Relaxed surfaces of Y16Mg3Ni4Al (R3m)

Miller indices refer to the conventional cell with roughly a = 9.7 Å, c = 23.5 Å. A slab's termination, or an adsorbate's site, needn't be the most stable one. Unless it was free, the lattice is the bulk crystal's, which may come from another functional.

A (0001) slab (1 Al, 3 Mg, 4 Ni and 16 Y atoms), relaxed in RPBE with the first 13 atoms held:
24
Lattice="9.7655 0 0 -4.8828 8.4572 0 0 0 21.4857" pbc="T T F"
Y 3.019 1.743 6.451
Y 6.746 1.743 6.451
Mg -1.547 4.745 6.475
Mg 1.547 4.745 6.475
Y 4.883 4.971 6.451
Mg 0 7.424 6.475
Ni 0 0 6.559
Y 0 2.112 8.366
Y -3.053 7.401 8.366
Y 3.053 7.401 8.366
Y 4.883 0.748 9.365
Y 3.09 3.854 9.365
Y 6.676 3.854 9.365
Y 0 5.638 9.636
Ni 0 3.203 10.98
Ni -2.109 6.856 10.98
Ni 2.109 6.856 10.98
Y 1.923 1.11 11.284
Y 7.843 1.11 11.284
Y 4.883 6.237 11.284
Al 4.883 2.819 11.817
Y -1.882 4.552 12.511
Y 1.882 4.552 12.511
Y 0 7.811 12.511

A (0001) slab with C added as an adsorbate (1 Al, 1 C, 3 Mg, 4 Ni and 16 Y atoms), relaxed in RPBE with the first 11 atoms held:
25
Lattice="9.7655 0 0 -4.8828 8.4572 0 0 0 21.4857" pbc="T T F"
Y -1.867 4.56 6.498
Y 1.867 4.56 6.498
Y 0 7.794 6.498
Al 4.883 2.819 7.176
Y 1.923 1.11 7.702
Y 7.842 1.11 7.702
Y 4.883 6.236 7.702
Ni 0 3.211 8.031
Ni -2.102 6.851 8.031
Ni 2.102 6.851 8.031
Y 0 5.638 9.439
Y 4.886 0.756 9.659
Y 3.098 3.854 9.659
Y 6.684 3.859 9.718
Y 2.994 7.367 10.559
Y 0.014 2.075 10.69
Y -3.078 7.432 10.69
C 0.935 0.54 12.274
Mg -1.554 4.741 12.523
Mg 1.566 4.82 12.511
Mg 0.074 7.404 12.511
Y 6.831 1.616 12.603
Y 2.875 1.66 12.639
Y 4.815 5.108 12.603
Ni 4.314 8.129 12.714

A (0001) slab with C added as an adsorbate (1 Al, 1 C, 3 Mg, 4 Ni and 16 Y atoms), relaxed in RPBE with the first 13 atoms held:
25
Lattice="9.7655 0 0 -4.8828 8.4572 0 0 0 21.4857" pbc="T T F"
Y 3.019 1.743 6.451
Y 6.746 1.743 6.451
Mg -1.547 4.745 6.475
Mg 1.547 4.745 6.475
Y 4.883 4.971 6.451
Mg 0 7.424 6.475
Ni 0 0 6.559
Y 0 2.112 8.366
Y -3.053 7.401 8.366
Y 3.053 7.401 8.366
Y 4.883 0.748 9.365
Y 3.09 3.854 9.365
Y 6.676 3.854 9.365
Y 0 5.595 9.608
Ni -2.244 6.587 10.898
Ni 2.038 6.891 10.944
Ni 0.01 3.187 10.973
Y 1.86 1.028 11.333
Y 7.74 1.138 11.307
Y 4.814 6.203 11.278
C 4.117 1.311 11.544
Al 4.994 3.063 11.876
Y -1.904 4.493 12.523
Y 1.844 4.618 12.478
Y -0.173 7.834 12.531

A (0001) slab with C added as an adsorbate (1 Al, 1 C, 3 Mg, 4 Ni and 16 Y atoms), relaxed in RPBE with the first 13 atoms held:
25
Lattice="9.7655 0 0 -4.8828 8.4572 0 0 0 21.4857" pbc="T T F"
Y 3.019 1.743 6.451
Y 6.746 1.743 6.451
Mg -1.547 4.745 6.475
Mg 1.547 4.745 6.475
Y 4.883 4.971 6.451
Mg 0 7.424 6.475
Ni 0 0 6.559
Y 0 2.112 8.366
Y -3.053 7.401 8.366
Y 3.053 7.401 8.366
Y 4.883 0.748 9.365
Y 3.09 3.854 9.365
Y 6.676 3.854 9.365
Y 0 5.638 9.67
Ni 0 3.22 10.968
Ni -2.094 6.847 10.968
Ni 2.094 6.847 10.968
Y 1.865 1.077 11.234
Y 7.9 1.077 11.234
Y 4.883 6.303 11.234
Al 4.883 2.819 11.755
C 0 5.638 12.091
Y -1.907 4.537 12.598
Y 1.907 4.537 12.598
Y 0 7.841 12.598

A (0001) slab with C added as an adsorbate (1 Al, 1 C, 3 Mg, 4 Ni and 16 Y atoms), relaxed in RPBE with the first 11 atoms held:
25
Lattice="9.7655 0 0 -4.8828 8.4572 0 0 0 21.4857" pbc="T T F"
Y -1.867 4.56 6.498
Y 1.867 4.56 6.498
Y 0 7.794 6.498
Al 4.883 2.819 7.176
Y 1.923 1.11 7.702
Y 7.842 1.11 7.702
Y 4.883 6.236 7.702
Ni 0 3.211 8.031
Ni -2.102 6.851 8.031
Ni 2.102 6.851 8.031
Y 0 5.638 9.439
Y 4.883 0.789 9.704
Y 3.125 3.834 9.704
Y 6.642 3.835 9.704
Y 0 2.09 10.605
Y -3.073 7.412 10.605
Y 3.073 7.412 10.605
C 4.882 2.819 11.296
Ni 0.002 0.001 12.422
Y 3.114 1.798 12.518
Y 6.651 1.799 12.517
Mg -1.526 4.757 12.538
Mg 1.526 4.757 12.538
Y 4.883 4.86 12.517
Mg 0 7.4 12.538

A (0001) slab with O added as an adsorbate (1 Al, 3 Mg, 4 Ni, 1 O and 16 Y atoms), relaxed in RPBE with the first 13 atoms held:
25
Lattice="9.7655 0 0 -4.8828 8.4572 0 0 0 21.4857" pbc="T T F"
Y 3.019 1.743 6.451
Y 6.746 1.743 6.451
Mg -1.547 4.745 6.475
Mg 1.547 4.745 6.475
Y 4.883 4.971 6.451
Mg 0 7.424 6.475
Ni 0 0 6.559
Y 0 2.112 8.366
Y -3.053 7.401 8.366
Y 3.053 7.401 8.366
Y 4.883 0.748 9.365
Y 3.09 3.854 9.365
Y 6.676 3.854 9.365
Y 0 5.638 9.576
Ni 0 3.184 10.906
Ni -2.126 6.865 10.906
Ni 2.126 6.865 10.906
Y 1.931 1.115 11.3
Y 7.835 1.115 11.3
Y 4.883 6.228 11.3
Al 4.883 2.819 11.802
Y -1.743 4.632 12.578
Y 1.743 4.632 12.578
Y 0 7.651 12.578
O 0 5.638 13.445

A (0001) slab with O added as an adsorbate (1 Al, 3 Mg, 4 Ni, 1 O and 16 Y atoms), relaxed in RPBE with the first 11 atoms held:
25
Lattice="9.7655 0 0 -4.8828 8.4572 0 0 0 21.4857" pbc="T T F"
Y -1.867 4.56 6.498
Y 1.867 4.56 6.498
Y 0 7.794 6.498
Al 4.883 2.819 7.176
Y 1.923 1.11 7.702
Y 7.842 1.11 7.702
Y 4.883 6.236 7.702
Ni 0 3.211 8.031
Ni -2.102 6.851 8.031
Ni 2.102 6.851 8.031
Y 0 5.638 9.439
Y 4.883 0.751 9.669
Y 3.092 3.853 9.669
Y 6.673 3.853 9.669
Y 0 2.092 10.632
Y -3.071 7.411 10.632
Y 3.071 7.411 10.632
Ni 0 0 12.458
Mg -1.528 4.756 12.452
Mg 1.528 4.756 12.452
Mg 0 7.402 12.452
Y 3.128 1.806 12.662
Y 6.637 1.806 12.662
Y 4.883 4.845 12.662
O 4.883 2.819 13.466
